Relaxed structures from a DFT study of P substituting for Ir at the metastable form of the coincidence interface of IrAl(110) with O-terminated α-quartz SiO2(0001)

They can include metastable forms and reference structures, such as a clean host or a free molecule. Learned potentials proposed many of the starting structures, and made any amorphous part.

A periodic cell (Al63Ir62O72PSi30), relaxed in r2SCAN with the first 38 atoms held:
228
Lattice="0 8.4671 0 -14.9678 0 0 -0.5957 -0.9874 24.3808" pbc="T T T"
Al -13.239 5.797 0.033
Ir -11.657 3.868 0.146
Al -4.309 5.951 0.081
Ir -5.744 3.912 0.221
Ir -14.895 3.961 0.208
Ir -8.651 4.042 0.193
Ir -2.749 4.044 0.239
Ir -8.664 8.09 0.151
Ir -14.698 8.233 0.214
Ir -11.919 8.235 0.2
Ir -2.847 8.153 0.22
Ir -5.692 8.268 0.215
Si -12.256 1.557 21.5
Si -9.775 5.786 21.554
Si -14.774 5.717 21.72
Si -7.332 1.705 21.752
Si -2.222 1.683 21.795
Si -4.748 5.97 21.777
O -13.635 0.93 21.986
O -1.036 4.882 22.315
O -11.019 5.281 22.415
O -5.954 1.797 22.627
O -8.52 5.962 22.594
O -3.39 6.124 22.657
O -8.517 1.455 22.835
O -11.308 1.643 22.833
O -3.344 1.231 22.923
O -0.981 1.627 22.895
O -5.862 5.511 22.922
O -13.757 5.891 22.994
Al -14.227 0.885 23.607
Al -2.142 5.131 23.638
Al -4.931 0.855 23.801
Al -7.631 5.021 23.814
Al -10.921 5.033 24.148
Al -10.831 0.613 24.221
Al -1.972 0.691 24.34
Al -7.91 0.736 24.374
Al -13.242 3.766 2.089
Al -10.24 3.795 2.132
Al -10.268 8.017 2.072
Al -1.278 8.022 2.144
Ir -14.776 1.714 2.196
Ir -11.746 1.674 2.183
Ir -8.778 1.666 2.153
Ir -5.783 1.691 2.218
Ir -2.794 1.682 2.192
Al -7.265 3.805 2.177
Al -4.275 3.785 2.197
Al -1.308 3.817 2.227
Ir -14.752 5.91 2.183
Ir -11.767 5.905 2.155
Ir -8.781 5.921 2.181
Ir -5.787 5.917 2.2
Ir -2.777 5.939 2.242
Al -13.281 8.044 2.21
Al -7.262 8.013 2.168
Al -4.284 8.045 2.225
Al -13.262 1.697 4.24
Al -10.283 1.686 4.23
Al -1.302 1.695 4.248
Al -13.276 5.916 4.232
Al -10.266 5.921 4.228
Al -7.278 1.689 4.254
Al -4.284 1.691 4.281
Ir -14.756 3.8 4.295
Ir -11.767 3.808 4.271
Ir -8.78 3.787 4.277
Ir -5.781 3.805 4.311
Ir -2.798 3.807 4.32
Al -7.293 5.923 4.254
Al -4.285 5.928 4.269
Al -1.282 5.928 4.275
Ir -14.773 8.044 4.295
Ir -11.769 8.02 4.276
Ir -8.783 8.042 4.275
Ir -5.788 8.031 4.312
Ir -2.781 8.04 4.323
Ir -8.79 5.909 6.348
Ir -14.771 1.681 6.363
Ir -11.773 1.681 6.359
Ir -8.791 1.691 6.359
Ir -5.783 1.686 6.382
Ir -2.786 1.696 6.392
Al -13.265 3.806 6.389
Al -10.287 3.803 6.409
Al -7.28 3.803 6.399
Al -1.291 3.804 6.413
Ir -14.768 5.921 6.375
Ir -11.78 5.919 6.362
Ir -5.777 5.915 6.379
Ir -2.782 5.917 6.397
Al -13.278 8.036 6.397
Al -10.277 8.039 6.366
Al -7.289 8.041 6.415
Al -4.27 8.044 6.428
Al -1.311 8.045 6.445
Al -4.285 3.805 6.457
Ir -14.771 3.794 8.441
Ir -8.833 8.046 8.424
Al -13.277 1.734 8.458
Al -10.316 1.689 8.509
Al -7.301 1.682 8.481
Al -4.267 1.697 8.55
Ir -11.784 3.821 8.482
Ir -8.76 3.822 8.485
Ir -5.83 3.816 8.511
Ir -2.758 3.811 8.508
Al -13.329 5.883 8.518
Al -10.291 5.938 8.486
Al -4.261 5.94 8.529
Al -7.297 5.956 8.464
Ir -14.745 8.047 8.456
Ir -11.823 8.033 8.465
Ir -5.775 8.05 8.456
Ir -2.804 8.06 8.494
Al -1.322 1.67 8.581
Al -1.274 5.952 8.584
P -13.138 -0.367 10.536
Ir -14.732 1.51 10.507
Ir -8.873 1.606 10.503
Ir -5.778 1.654 10.515
Ir -11.827 6.013 10.538
Ir -8.759 6.008 10.492
Ir -5.843 5.966 10.478
Al -7.304 -0.37 10.63
Ir -11.81 1.65 10.559
Al -10.247 3.885 10.617
Ir -2.754 6.026 10.595
Ir -14.796 6.271 10.638
Ir -2.847 1.705 10.698
Al -4.291 3.914 10.672
Ir -7.335 3.744 10.896
Ir -1.034 3.874 10.895
Al -13.426 3.712 11.161
Al -10.205 7.898 11.247
Al -4.426 7.864 11.282
Al -1.496 -0.327 11.394
Al -7.248 5.751 12.526
Al -4.544 1.626 12.631
Al -10.172 1.701 12.578
Al -1.143 2.257 12.836
Al -1.903 5.232 12.805
Al -12.256 5.61 12.791
O -4.813 -0.109 13.127
O -10.394 -0.041 13.065
O -1.127 0.292 13.122
O -13.031 4.05 13.074
O -7.568 4.104 13.112
O -2.294 3.711 13.711
O -6.868 6.791 13.827
O -9.655 2.619 13.92
O -1.975 6.472 14.018
O -14.866 2.438 14.062
O -4.549 2.495 14.094
O -11.972 6.574 14.145
Si -5.851 -0.572 14.351
Si -8.517 3.659 14.366
Si -13.807 3.538 14.47
Si -11.071 7.857 14.469
Si -1.325 7.851 14.504
Si -3.52 3.492 14.787
O -6.688 0.71 14.875
O -9.25 4.995 14.925
O -11.96 0.588 15.062
O -14.493 4.883 15.053
O -4.282 4.86 15.156
O -2.237 0.377 15.404
O -15.001 7.436 15.423
O -12.679 3.041 15.523
O -7.531 3.109 15.524
O -9.894 7.464 15.5
O -4.966 7.36 15.589
Si -6.961 1.72 16.11
O -2.805 2.891 16.1
Si -9.452 6.041 16.141
Si -12.094 1.704 16.228
Si -14.564 6.052 16.171
Si -4.5 5.991 16.289
Si -2.217 1.471 16.591
O -10.638 1.957 16.877
O -5.593 1.969 16.942
O -13.127 6.261 16.863
O -8.073 6.256 16.939
O -8.09 1.134 17.11
O -0.727 1.708 17.131
O -10.605 5.499 17.135
O -3.121 6.272 17.055
O -0.64 5.58 17.328
O -13.116 1.192 17.373
O -5.589 5.513 17.382
O -3.216 0.978 17.756
Si -9.491 1.382 17.87
Si -12.011 5.72 17.899
Si -7.047 5.687 18.042
Si -2.035 5.763 18.119
Si -14.5 1.42 18.171
Si -4.69 1.48 18.188
O -9.919 -0.045 18.487
O -12.451 4.307 18.545
O -7.525 4.247 18.581
O -5.394 0.217 18.877
O -2.54 4.405 18.851
O -14.861 0.094 19.018
O -9.32 2.436 19.083
O -11.869 6.803 19.084
O -14.386 2.674 19.18
O -4.532 2.69 19.248
O -7.012 6.691 19.315
O -1.903 6.881 19.268
Si -10.854 -0.572 19.697
Si -8.473 3.635 19.735
Si -13.333 3.749 19.779
Si -3.549 3.763 19.935
Si -6.238 -0.546 20
Si -0.968 -0.533 20.039
O -11.641 0.679 20.303
O -9.44 4.759 20.342
O -14.14 4.972 20.444
O -4.507 4.87 20.63
O -7.263 0.465 20.714
O -1.954 0.595 20.659
O -12.415 3.051 20.896
O -7.54 3.078 20.939
O -9.985 7.236 20.874
O -2.669 3.044 21.096
O -5.203 7.364 21.126
O -15.199 7.198 21.255

A periodic cell (Al63Ir62O72PSi30), relaxed in r2SCAN with the first 38 atoms held:
228
Lattice="0 8.4671 0 -14.9678 0 0 -0.5957 -0.9874 24.3808" pbc="T T T"
Al -13.239 5.797 0.033
Ir -11.657 3.868 0.146
Al -4.309 5.951 0.081
Ir -5.744 3.912 0.221
Ir -14.895 3.961 0.208
Ir -8.651 4.042 0.193
Ir -2.749 4.044 0.239
Ir -8.664 8.09 0.151
Ir -14.698 8.233 0.214
Ir -11.919 8.235 0.2
Ir -2.847 8.153 0.22
Ir -5.692 8.268 0.215
Si -12.256 1.557 21.5
Si -9.775 5.786 21.554
Si -14.774 5.717 21.72
Si -7.332 1.705 21.752
Si -2.222 1.683 21.795
Si -4.748 5.97 21.777
O -13.635 0.93 21.986
O -1.036 4.882 22.315
O -11.019 5.281 22.415
O -5.954 1.797 22.627
O -8.52 5.962 22.594
O -3.39 6.124 22.657
O -8.517 1.455 22.835
O -11.308 1.643 22.833
O -3.344 1.231 22.923
O -0.981 1.627 22.895
O -5.862 5.511 22.922
O -13.757 5.891 22.994
Al -14.227 0.885 23.607
Al -2.142 5.131 23.638
Al -4.931 0.855 23.801
Al -7.631 5.021 23.814
Al -10.921 5.033 24.148
Al -10.831 0.613 24.221
Al -1.972 0.691 24.34
Al -7.91 0.736 24.374
Al -13.237 3.762 2.088
Al -10.238 3.789 2.131
Al -10.266 8.014 2.075
Al -1.267 8.018 2.148
Ir -14.764 1.71 2.199
Ir -11.74 1.67 2.182
Ir -8.772 1.66 2.155
Ir -5.773 1.686 2.216
Ir -2.78 1.676 2.192
Al -7.258 3.799 2.172
Al -4.264 3.778 2.192
Al -1.295 3.811 2.224
Ir -14.743 5.905 2.186
Ir -11.76 5.901 2.153
Ir -8.774 5.915 2.184
Ir -5.777 5.912 2.202
Ir -2.765 5.935 2.24
Al -13.276 8.04 2.213
Al -7.255 8.007 2.169
Al -4.274 8.038 2.226
Al -13.247 1.686 4.249
Al -10.28 1.677 4.228
Al -7.264 1.675 4.248
Al -13.265 5.915 4.233
Al -10.26 5.917 4.227
Al -4.26 1.677 4.27
Al -1.278 1.683 4.254
Ir -14.737 3.792 4.3
Ir -11.759 3.801 4.267
Ir -8.765 3.78 4.274
Ir -5.767 3.794 4.303
Ir -2.774 3.797 4.308
Al -7.276 5.918 4.252
Al -4.269 5.921 4.265
Al -1.264 5.924 4.279
Ir -14.757 8.04 4.305
Ir -11.756 8.014 4.276
Ir -8.773 8.035 4.281
Ir -5.772 8.021 4.313
Ir -2.763 8.029 4.325
Ir -11.766 5.909 6.349
Ir -8.77 5.906 6.348
Ir -14.746 1.667 6.389
Ir -11.751 1.674 6.354
Ir -8.775 1.685 6.355
Ir -5.751 1.666 6.372
Ir -2.76 1.678 6.383
Al -13.258 3.794 6.41
Al -10.272 3.792 6.386
Al -7.262 3.792 6.381
Al -4.248 3.79 6.405
Al -1.245 3.792 6.408
Ir -14.746 5.92 6.377
Ir -5.761 5.898 6.385
Ir -2.769 5.9 6.388
Al -13.257 8.03 6.434
Al -10.281 8.033 6.391
Al -7.267 8.025 6.411
Al -4.248 8.021 6.433
Al -1.279 8.031 6.466
Al -7.259 1.633 8.41
Ir -11.725 3.792 8.431
Al -10.269 5.929 8.432
Ir -8.784 8.07 8.446
Al -13.218 1.703 8.495
Al -10.271 1.687 8.542
Al -4.231 1.661 8.531
Ir -14.758 3.806 8.474
Ir -8.721 3.826 8.471
Ir -5.781 3.777 8.453
Ir -2.748 3.792 8.458
Al -13.292 5.896 8.527
Al -1.269 5.936 8.535
Al -7.312 5.966 8.47
Ir -14.725 8.026 8.524
Ir -11.756 8.033 8.48
Ir -5.763 8.003 8.493
Ir -2.795 8.026 8.496
Al -1.286 1.66 8.566
Al -4.265 5.915 8.563
Ir -14.676 1.662 10.495
Ir -5.756 1.683 10.496
Ir -8.687 1.813 10.514
P -7.091 3.594 10.503
Ir -5.957 5.729 10.519
Ir -11.751 5.808 10.454
Ir -8.857 6.02 10.507
Ir -11.69 1.733 10.596
Ir -14.798 5.929 10.614
Ir -2.746 6.043 10.585
Al -7.336 -0.395 10.654
Ir -2.856 1.522 10.675
Al -10.285 3.845 10.68
Al -4.016 3.84 10.674
Ir -13.247 -0.437 10.858
Ir -1.217 3.747 10.899
Al -13.296 3.733 11.208
Al -10.514 7.881 11.19
Al -1.132 -0.374 11.35
Al -4.472 7.752 11.288
Al -10.011 1.642 12.608
Al -4.527 1.564 12.617
Al -7.334 5.739 12.58
Al -12.881 6.05 12.597
Al -1.922 5.229 12.804
Al -1.097 2.228 12.879
O -10.368 -0.083 13.028
O -13.141 4.265 13.02
O -4.852 -0.151 13.111
O -1.074 0.303 13.123
O -7.715 4.226 13.262
O -2.261 3.724 13.758
O -6.992 6.902 13.786
O -14.792 2.488 14.042
O -9.588 2.506 14.005
O -4.517 2.488 14.043
O -1.979 6.493 13.993
O -12.18 6.701 14.017
Si -5.914 -0.548 14.348
Si -13.769 3.637 14.435
Si -11.159 7.862 14.405
Si -8.581 3.667 14.482
Si -1.339 7.868 14.499
Si -3.527 3.493 14.783
O -6.678 0.771 14.88
O -11.95 0.664 15
O -14.517 4.921 15.082
O -9.46 4.873 15.101
O -4.312 4.854 15.136
O -2.268 0.413 15.362
O -12.62 3.127 15.459
O -10.034 7.397 15.466
O -15.041 7.464 15.453
O -7.547 3.145 15.621
O -5.031 7.337 15.565
Si -6.987 1.736 16.145
O -2.864 2.892 16.122
Si -12.091 1.765 16.172
Si -9.551 6.036 16.197
Si -14.59 6.084 16.2
Si -4.548 5.978 16.275
Si -2.254 1.473 16.585
O -10.656 1.98 16.883
O -13.157 6.305 16.897
O -8.123 6.28 16.916
O -5.616 1.969 16.976
O -3.17 6.264 17.048
O -8.119 1.095 17.111
O -0.767 1.717 17.124
O -13.151 1.257 17.294
O -10.631 5.58 17.3
O -0.674 5.605 17.343
O -5.642 5.505 17.361
O -3.24 0.946 17.745
Si -9.522 1.367 17.865
Si -7.102 5.695 18.018
Si -12.077 5.756 17.968
Si -14.517 1.424 18.136
Si -2.076 5.78 18.12
Si -4.701 1.465 18.202
O -9.982 -0.065 18.461
O -12.51 4.315 18.548
O -7.576 4.256 18.565
O -5.407 0.204 18.887
O -2.559 4.417 18.858
O -14.868 0.082 18.973
O -9.325 2.404 19.093
O -14.407 2.646 19.185
O -11.971 6.823 19.175
O -4.52 2.669 19.265
O -7.042 6.691 19.302
O -1.943 6.906 19.262
Si -10.882 -0.578 19.704
Si -8.492 3.621 19.73
Si -13.365 3.73 19.784
Si -3.554 3.759 19.944
Si -6.26 -0.56 19.999
Si -0.968 -0.529 20.017
O -11.622 0.699 20.309
O -9.454 4.735 20.361
O -14.168 4.951 20.449
O -4.517 4.86 20.639
O -7.273 0.454 20.727
O -1.937 0.608 20.653
O -12.431 3.051 20.9
O -7.536 3.07 20.924
O -9.982 7.228 20.858
O -2.667 3.049 21.106
O -5.218 7.354 21.121
O -15.196 7.192 21.228

A periodic cell (Al63Ir62O72PSi30), relaxed in r2SCAN with the first 38 atoms held:
228
Lattice="0 8.4671 0 -14.9678 0 0 -0.5957 -0.9874 24.3808" pbc="T T T"
Al -13.239 5.797 0.033
Ir -11.657 3.868 0.146
Al -4.309 5.951 0.081
Ir -5.744 3.912 0.221
Ir -14.895 3.961 0.208
Ir -8.651 4.042 0.193
Ir -2.749 4.044 0.239
Ir -8.664 8.09 0.151
Ir -14.698 8.233 0.214
Ir -11.919 8.235 0.2
Ir -2.847 8.153 0.22
Ir -5.692 8.268 0.215
Si -12.256 1.557 21.5
Si -9.775 5.786 21.554
Si -14.774 5.717 21.72
Si -7.332 1.705 21.752
Si -2.222 1.683 21.795
Si -4.748 5.97 21.777
O -13.635 0.93 21.986
O -1.036 4.882 22.315
O -11.019 5.281 22.415
O -5.954 1.797 22.627
O -8.52 5.962 22.594
O -3.39 6.124 22.657
O -8.517 1.455 22.835
O -11.308 1.643 22.833
O -3.344 1.231 22.923
O -0.981 1.627 22.895
O -5.862 5.511 22.922
O -13.757 5.891 22.994
Al -14.227 0.885 23.607
Al -2.142 5.131 23.638
Al -4.931 0.855 23.801
Al -7.631 5.021 23.814
Al -10.921 5.033 24.148
Al -10.831 0.613 24.221
Al -1.972 0.691 24.34
Al -7.91 0.736 24.374
Al -13.237 3.762 2.087
Al -10.234 3.791 2.13
Al -10.263 8.014 2.075
Al -1.269 8.02 2.149
Ir -14.769 1.712 2.199
Ir -11.738 1.67 2.181
Ir -8.77 1.662 2.153
Ir -5.772 1.687 2.218
Ir -2.781 1.68 2.201
Al -7.258 3.802 2.173
Al -4.267 3.781 2.195
Al -1.299 3.814 2.228
Ir -14.745 5.907 2.188
Ir -11.76 5.903 2.152
Ir -8.773 5.918 2.18
Ir -5.777 5.916 2.2
Ir -2.767 5.937 2.247
Al -13.275 8.042 2.214
Al -7.256 8.01 2.17
Al -4.274 8.043 2.228
Al -13.247 1.687 4.241
Al -10.27 1.676 4.23
Al -13.259 5.914 4.231
Al -10.254 5.917 4.226
Al -7.263 1.681 4.254
Al -4.272 1.686 4.283
Al -1.282 1.688 4.26
Ir -14.743 3.794 4.301
Ir -11.755 3.8 4.261
Ir -8.764 3.781 4.27
Ir -5.768 3.802 4.305
Ir -2.782 3.802 4.327
Al -7.28 5.922 4.251
Al -4.274 5.927 4.268
Al -1.265 5.928 4.283
Ir -14.758 8.041 4.307
Ir -11.754 8.013 4.276
Ir -8.771 8.036 4.28
Ir -5.771 8.028 4.314
Ir -2.765 8.037 4.341
Ir -11.754 1.669 6.343
Ir -8.768 5.902 6.343
Ir -14.748 1.678 6.381
Ir -8.767 1.68 6.356
Ir -5.76 1.68 6.387
Ir -2.774 1.701 6.417
Al -13.236 3.793 6.388
Al -10.26 3.788 6.389
Al -7.261 3.794 6.389
Al -4.289 3.801 6.435
Al -1.269 3.801 6.415
Ir -14.741 5.915 6.38
Ir -11.76 5.904 6.35
Ir -5.761 5.916 6.378
Ir -2.771 5.907 6.412
Al -13.246 8.028 6.423
Al -10.277 8.029 6.396
Al -7.266 8.037 6.417
Al -4.251 8.043 6.442
Al -1.276 8.041 6.465
Ir -11.725 3.78 8.427
Ir -8.782 8.041 8.425
Al -1.287 1.632 8.534
Al -13.211 1.706 8.493
Al -10.276 1.672 8.5
Al -7.256 1.68 8.494
Ir -14.777 3.794 8.451
Ir -8.718 3.808 8.471
Ir -5.793 3.814 8.501
Ir -2.747 3.82 8.547
Al -13.271 5.897 8.526
Al -10.262 5.924 8.457
Al -7.278 5.945 8.468
Al -4.263 5.943 8.538
Al -1.238 5.997 8.52
Ir -11.775 8.027 8.487
Ir -5.74 8.047 8.474
Ir -14.716 8.056 8.517
Ir -2.772 8.052 8.542
Al -4.239 1.69 8.582
Ir -8.819 1.573 10.508
Ir -5.716 1.637 10.545
Ir -14.724 1.819 10.521
P -1.248 3.81 10.461
Ir -11.771 5.77 10.479
Ir -8.767 6.03 10.485
Ir -5.842 5.979 10.486
Ir -11.72 1.674 10.579
Al -10.126 3.84 10.648
Ir -14.728 5.664 10.596
Ir -2.716 5.94 10.609
Al -7.287 -0.382 10.656
Al -4.445 3.889 10.732
Ir -2.712 1.873 10.759
Ir -7.358 3.744 10.905
Ir -13.261 8.005 10.91
Al -10.482 7.83 11.23
Al -4.357 7.868 11.235
Al -0.961 7.93 11.201
Al -13.044 3.643 11.34
Al -7.239 5.762 12.533
Al -10.12 1.619 12.596
Al -12.953 6.039 12.608
Al -4.423 1.626 12.669
Al -0.782 1.76 12.728
Al -2.464 5.561 12.927
O -10.41 -0.107 13.063
O -4.761 -0.109 13.114
O -0.886 -0.006 13.099
O -7.572 4.119 13.11
O -13.176 4.238 13.097
O -2.507 3.998 13.618
O -6.838 6.816 13.815
O -9.612 2.569 13.916
O -14.934 2.499 14.047
O -12.252 6.694 14.034
O -4.533 2.475 14.142
O -2.315 6.648 14.232
Si -5.832 -0.533 14.336
Si -8.523 3.657 14.359
Si -11.221 7.844 14.423
Si -13.882 3.62 14.473
Si -1.376 -0.588 14.575
O -6.69 0.744 14.838
Si -3.582 3.598 14.757
O -9.282 4.978 14.908
O -11.999 0.663 15.005
O -14.624 4.899 15.12
O -2.146 0.664 15.243
O -4.47 4.889 15.169
O -12.749 3.084 15.503
O -7.531 3.139 15.526
O -10.097 7.384 15.489
O -15.137 7.418 15.56
O -4.971 7.431 15.608
Si -6.991 1.73 16.089
O -2.778 3.086 16.067
Si -9.54 6.006 16.125
Si -12.146 1.744 16.197
Si -14.635 6.037 16.265
Si -4.562 6.037 16.301
Si -2.209 1.653 16.527
O -10.696 1.984 16.871
O -13.168 6.249 16.886
O -8.168 6.275 16.931
O -8.153 1.127 17.042
O -5.652 1.976 16.964
O -0.745 1.842 17.146
O -10.654 5.418 17.137
O -3.158 6.244 17.053
O -13.167 1.206 17.337
O -5.655 5.606 17.404
O -0.668 5.557 17.445
O -3.231 1.05 17.625
Si -9.534 1.391 17.839
Si -12.044 5.689 17.908
Si -7.126 5.732 18.035
Si -14.535 1.43 18.163
Si -4.699 1.469 18.159
Si -2.102 5.75 18.154
O -9.959 -0.036 18.464
O -12.501 4.278 18.542
O -7.557 4.279 18.579
O -5.348 0.17 18.846
O -14.947 0.07 18.937
O -2.598 4.384 18.865
O -9.321 2.434 19.057
O -11.871 6.776 19.087
O -14.386 2.615 19.247
O -4.545 2.638 19.269
O -7.085 6.737 19.308
O -2 6.877 19.302
Si -10.865 -0.581 19.687
Si -8.488 3.634 19.727
Si -13.346 3.724 19.799
Si -6.234 -0.544 19.976
Si -1.007 -0.547 20.017
Si -3.589 3.734 19.955
O -11.656 0.664 20.305
O -9.459 4.746 20.349
O -14.145 4.951 20.458
O -7.234 0.488 20.694
O -1.957 0.601 20.656
O -4.543 4.841 20.651
O -12.395 3.055 20.907
O -7.555 3.075 20.933
O -9.982 7.233 20.861
O -2.682 3.045 21.111
O -5.209 7.349 21.104
O -15.195 7.188 21.213

A periodic cell (Al63Ir62O72PSi30), relaxed in r2SCAN with the first 38 atoms held:
228
Lattice="0 8.4671 0 -14.9678 0 0 -0.5957 -0.9874 24.3808" pbc="T T T"
Al -13.239 5.797 0.033
Ir -11.657 3.868 0.146
Al -4.309 5.951 0.081
Ir -5.744 3.912 0.221
Ir -14.895 3.961 0.208
Ir -8.651 4.042 0.193
Ir -2.749 4.044 0.239
Ir -8.664 8.09 0.151
Ir -14.698 8.233 0.214
Ir -11.919 8.235 0.2
Ir -2.847 8.153 0.22
Ir -5.692 8.268 0.215
Si -12.256 1.557 21.5
Si -9.775 5.786 21.554
Si -14.774 5.717 21.72
Si -7.332 1.705 21.752
Si -2.222 1.683 21.795
Si -4.748 5.97 21.777
O -13.635 0.93 21.986
O -1.036 4.882 22.315
O -11.019 5.281 22.415
O -5.954 1.797 22.627
O -8.52 5.962 22.594
O -3.39 6.124 22.657
O -8.517 1.455 22.835
O -11.308 1.643 22.833
O -3.344 1.231 22.923
O -0.981 1.627 22.895
O -5.862 5.511 22.922
O -13.757 5.891 22.994
Al -14.227 0.885 23.607
Al -2.142 5.131 23.638
Al -4.931 0.855 23.801
Al -7.631 5.021 23.814
Al -10.921 5.033 24.148
Al -10.831 0.613 24.221
Al -1.972 0.691 24.34
Al -7.91 0.736 24.374
Al -13.244 3.764 2.089
Al -10.243 3.792 2.131
Al -10.27 8.015 2.075
Al -1.278 8.02 2.147
Ir -14.779 1.714 2.195
Ir -11.75 1.672 2.18
Ir -8.78 1.663 2.152
Ir -5.78 1.687 2.218
Ir -2.792 1.678 2.199
Al -7.262 3.802 2.177
Al -4.274 3.78 2.199
Al -1.309 3.813 2.23
Ir -14.755 5.906 2.184
Ir -11.77 5.904 2.154
Ir -8.783 5.918 2.181
Ir -5.785 5.915 2.201
Ir -2.777 5.936 2.245
Al -13.284 8.043 2.212
Al -7.263 8.01 2.171
Al -4.283 8.041 2.227
Al -13.268 1.692 4.244
Al -10.292 1.681 4.226
Al -7.276 1.682 4.249
Al -13.281 5.917 4.232
Al -10.27 5.92 4.228
Al -7.293 5.92 4.25
Al -4.278 1.686 4.288
Al -1.3 1.69 4.263
Ir -14.76 3.792 4.298
Ir -11.773 3.806 4.264
Ir -8.78 3.783 4.27
Ir -5.778 3.799 4.312
Ir -2.795 3.801 4.328
Al -4.286 5.921 4.273
Al -1.281 5.925 4.28
Ir -14.777 8.049 4.294
Ir -11.771 8.018 4.276
Ir -8.789 8.038 4.278
Ir -5.785 8.026 4.313
Ir -2.782 8.033 4.331
Ir -11.782 1.685 6.347
Ir -8.796 1.683 6.344
Ir -8.789 5.905 6.341
Ir -14.775 1.681 6.386
Ir -5.78 1.677 6.378
Ir -2.782 1.686 6.413
Al -13.268 3.804 6.392
Al -10.29 3.797 6.391
Al -7.278 3.796 6.389
Al -1.289 3.797 6.432
Ir -14.768 5.927 6.353
Ir -11.786 5.912 6.354
Ir -5.781 5.908 6.378
Ir -2.783 5.902 6.406
Al -13.274 8.037 6.405
Al -10.307 8.036 6.396
Al -7.288 8.032 6.411
Al -4.266 8.035 6.441
Al -4.278 3.791 6.474
Al -1.308 8.038 6.456
Al -7.305 1.671 8.443
Ir -14.759 3.867 8.427
Al -10.3 5.935 8.442
Ir -8.821 8.04 8.421
Al -13.281 1.722 8.495
Al -10.305 1.684 8.487
Ir -11.767 3.803 8.451
Ir -8.757 3.815 8.463
Ir -5.836 3.808 8.51
Al -7.308 5.943 8.478
Al -4.282 5.915 8.512
Ir -14.751 8.026 8.459
Ir -5.78 8.039 8.462
Ir -2.792 8.043 8.518
Ir -11.815 8.06 8.479
Al -1.273 1.643 8.635
Al -4.298 1.683 8.561
Ir -2.756 3.776 8.551
Al -13.298 5.92 8.556
Al -1.306 5.94 8.594
Ir -8.838 1.579 10.482
Ir -5.87 1.662 10.512
Ir -11.764 5.866 10.498
Ir -8.826 6.048 10.485
Ir -5.854 5.957 10.484
Ir -11.756 1.767 10.598
Al -10.168 3.854 10.638
Ir -2.821 5.962 10.589
Al -7.308 -0.399 10.652
Ir -2.963 1.529 10.691
Al -4.338 3.868 10.676
Ir -14.854 5.702 10.685
Ir -0.682 2.936 10.768
Ir -7.393 3.77 10.88
Ir -13.524 7.942 10.926
P -13.995 1.556 11.119
Al -13.1 3.864 11.243
Al -10.482 7.915 11.191
Al -1.269 -0.417 11.283
Al -4.388 7.824 11.303
Al -7.272 5.765 12.517
Al -10.066 1.64 12.593
Al -4.641 1.603 12.608
Al -1.821 5.267 12.669
Al -12.907 6.051 12.674
O -10.421 -0.072 13.043
Al -1.149 2.165 13.033
O -4.853 -0.124 13.128
O -1.117 0.284 13.105
O -7.577 4.125 13.113
O -13.086 4.242 13.092
O -2.202 3.716 13.597
O -6.924 6.804 13.832
O -9.575 2.549 13.944
O -4.476 2.525 14.029
O -1.933 6.442 13.963
O -14.786 2.452 14.122
O -12.184 6.694 14.084
Si -5.886 -0.577 14.352
Si -8.503 3.655 14.376
Si -11.164 7.865 14.433
Si -13.757 3.615 14.482
Si -1.324 7.826 14.478
Si -3.444 3.528 14.702
O -6.681 0.733 14.873
O -9.281 4.956 14.935
O -11.945 0.669 15.037
O -14.522 4.897 15.105
O -4.206 4.884 15.102
O -2.237 0.381 15.356
O -15.016 7.447 15.43
O -12.613 3.123 15.518
O -7.491 3.14 15.531
O -10.005 7.409 15.464
O -4.986 7.348 15.576
O -2.716 2.908 15.999
Si -6.956 1.738 16.113
Si -9.498 6.022 16.125
Si -12.07 1.762 16.215
Si -14.571 6.079 16.202
Si -4.503 5.977 16.26
Si -2.197 1.479 16.546
O -10.62 1.987 16.887
O -5.584 1.979 16.938
O -13.132 6.292 16.887
O -8.109 6.266 16.912
O -8.085 1.145 17.107
O -0.714 1.688 17.106
O -3.148 6.274 17.065
O -10.617 5.479 17.156
O -5.622 5.47 17.308
O -13.103 1.242 17.353
O -0.65 5.621 17.357
O -3.207 1.02 17.71
Si -9.486 1.389 17.874
Si -12.02 5.721 17.912
Si -7.066 5.691 17.997
Si -2.053 5.786 18.132
Si -14.49 1.423 18.155
Si -4.677 1.493 18.179
O -9.923 -0.042 18.48
O -12.474 4.307 18.543
O -7.539 4.262 18.572
O -5.357 0.226 18.88
O -2.537 4.418 18.86
O -14.849 0.091 19
O -9.306 2.427 19.099
O -11.866 6.798 19.102
O -14.404 2.67 19.177
O -4.521 2.699 19.241
O -6.989 6.71 19.259
O -1.931 6.912 19.271
Si -10.848 -0.571 19.697
Si -8.468 3.639 19.736
Si -13.349 3.743 19.777
Si -3.546 3.768 19.941
Si -6.228 -0.541 19.982
Si -0.96 -0.523 20.031
O -11.635 0.68 20.306
O -9.44 4.756 20.346
O -14.15 4.967 20.445
O -4.51 4.869 20.631
O -7.252 0.47 20.703
O -1.938 0.611 20.651
O -12.423 3.048 20.892
O -7.531 3.082 20.939
O -9.974 7.238 20.873
O -2.672 3.047 21.103
O -5.21 7.358 21.118
O -15.197 7.196 21.243
